Relaxed point defects in Nb4InAlC2 (P-6m2)

Each is one defect in a periodic cell, named by the atoms that it adds and removes. Nearby atoms may have rearranged, and its site needn't be the most stable one. Unless it was free, the lattice is the bulk crystal's, which may come from another functional.

One C vacancy (Al9C17In9Nb36), relaxed in r2SCAN:
71
Lattice="-9.4266 0 0 4.7133 -8.1637 0 0 0 14.2164" pbc="T T T"
In -6.27 -5.45 0.012
In -0.014 -5.45 0.012
In -7.855 -2.705 0.012
In -4.71 -2.719 -0.001
In -1.575 -2.719 -0.001
In -3.142 -0.004 -0.001
Nb -4.685 -6.366 2.427
Nb -1.599 -6.366 2.427
Nb 1.571 -6.351 2.438
Nb -6.283 -3.628 2.438
Nb -3.142 -3.648 2.446
Nb -0.001 -3.628 2.438
Nb -7.855 -0.875 2.427
Nb -4.73 -0.897 2.446
Nb -1.554 -0.897 2.446
C -0.002 -7.259 3.647
C 3.144 -7.259 3.647
C -4.711 -4.536 3.647
C -1.574 -4.536 3.647
C -6.283 -1.812 3.647
C -3.142 -1.814 3.632
C -0.001 -1.812 3.647
C 1.571 -4.535 3.651
Nb -6.27 -5.451 4.864
Nb -0.015 -5.451 4.864
Nb -3.142 -5.436 4.889
Nb -7.855 -2.704 4.864
Nb -4.708 -2.718 4.879
Nb -1.576 -2.718 4.879
Nb -6.279 -0.003 4.889
Nb -3.142 -0.006 4.879
Nb -0.006 -0.003 4.889
Al -4.698 -6.358 7.114
Al -1.586 -6.358 7.114
Al 1.571 -6.343 7.109
Al -3.142 -3.659 7.098
Al -6.29 -3.631 7.109
Al 0.005 -3.631 7.109
Al -7.855 -0.89 7.114
Al -4.74 -0.891 7.098
Al -1.544 -0.891 7.098
Nb 1.571 -8.161 9.341
Nb -3.142 -5.441 9.347
Nb -4.716 -2.723 9.341
Nb -1.569 -2.723 9.341
Nb -6.283 -0.001 9.347
Nb -0.001 -0.001 9.347
Nb 0.003 -5.441 9.353
Nb 3.139 -5.441 9.353
Nb 1.571 -2.725 9.353
C -3.142 -7.257 10.573
C 0.002 -7.257 10.569
C 3.14 -7.257 10.569
C -4.714 -4.534 10.569
C -1.571 -4.534 10.569
C 1.571 -4.535 10.578
C -6.283 -1.815 10.569
C -3.142 -1.814 10.558
C -0.001 -1.815 10.569
Nb 1.571 -6.351 11.781
Nb -4.717 -6.347 11.776
Nb -1.567 -6.347 11.776
Nb -6.283 -3.628 11.781
Nb -3.142 -3.624 11.769
Nb -0.001 -3.628 11.781
Nb -7.855 -0.911 11.776
Nb -4.709 -0.909 11.769
Nb -1.575 -0.909 11.769
In -4.711 -8.162 14.204
In -1.574 -8.162 14.204
In -3.142 -5.445 14.204
